Relaxed structures from a DFT study of the gas-phase ligand exchange ZrF4 + Al(CH3)3 → Zr(CH3)F3 + Al(CH3)2F

They can include metastable forms and fragments. Learned potentials proposed many of the starting structures.

A free molecule (1 C, 3 F, 3 H and 1 Zr atoms, singlet), relaxed in ωB97X-D3(BJ):
8
pbc="F F F"
Zr 1 -0.16 -0.254
C -1.107 0.177 0.281
H -1.756 0.147 -0.613
H -1.466 -0.595 0.985
H -1.243 1.162 0.762
F 1.987 -0.13 1.375
F 1.503 1.257 -1.424
F 1.081 -1.859 -1.111

The products' complex (1 Al, 3 C, 4 F, 9 H and 1 Zr atoms, singlet), relaxed in ωB97X-D3(BJ):
18
pbc="F F F"
Zr 1.271 0.203 -1.566
F 1.227 -0.085 0.552
F -0.495 1.042 -0.7
F 1.071 1.415 -3.016
F 3.164 0.05 -1.492
Al -0.406 0.556 1.058
C -1.592 -0.957 1.326
H -1.496 -1.702 0.518
H -1.384 -1.478 2.276
H -2.65 -0.646 1.357
C 0.558 -1.722 -2.317
H -0.528 -1.679 -2.515
H 0.746 -2.518 -1.575
H 1.069 -2 -3.256
C -0.173 2.132 2.161
H 0.15 1.867 3.182
H 0.582 2.822 1.749
H -1.114 2.7 2.26

An intermediate (1 Al, 3 C, 4 F, 9 H and 1 Zr atoms, singlet), relaxed in ωB97X-D3(BJ):
18
pbc="F F F"
Zr -0.575 0.426 -2.233
F -0.814 1.443 -0.378
F 0.397 1.907 -2.905
F -2.455 0.484 -2.471
F -0.139 -0.874 -3.565
Al -0.029 0.286 0.76
C 1.654 1.059 1.355
H 2.262 1.43 0.512
H 1.489 1.915 2.032
H 2.273 0.331 1.908
C 0.458 -1.132 -0.761
H -0.209 -1.923 -1.154
H 0.843 -1.583 0.172
H 1.354 -1.116 -1.409
C -1.409 -0.535 1.858
H -1.017 -1.381 2.449
H -1.836 0.185 2.577
H -2.247 -0.921 1.253

An intermediate (1 Al, 3 C, 4 F, 9 H and 1 Zr atoms, singlet), relaxed in ωB97X-D3(BJ):
18
pbc="F F F"
Zr -0.432 1.692 -1.083
F -0.219 3.393 -0.259
F -2.061 1.765 -2.063
F -1.428 0.876 0.679
F 0.894 1.729 -2.46
Al -0.2 -0.437 0.6
C 1.407 0.793 0.548
H 2.169 -0.009 0.561
H 1.834 1.505 -0.181
H 1.452 1.302 1.526
C -0.534 -0.904 -1.343
H -1.564 -1.287 -1.431
H 0.143 -1.78 -1.355
H -0.302 -0.424 -2.311
C -0.277 -1.834 1.933
H 0.523 -2.579 1.789
H -0.167 -1.426 2.952
H -1.238 -2.373 1.897
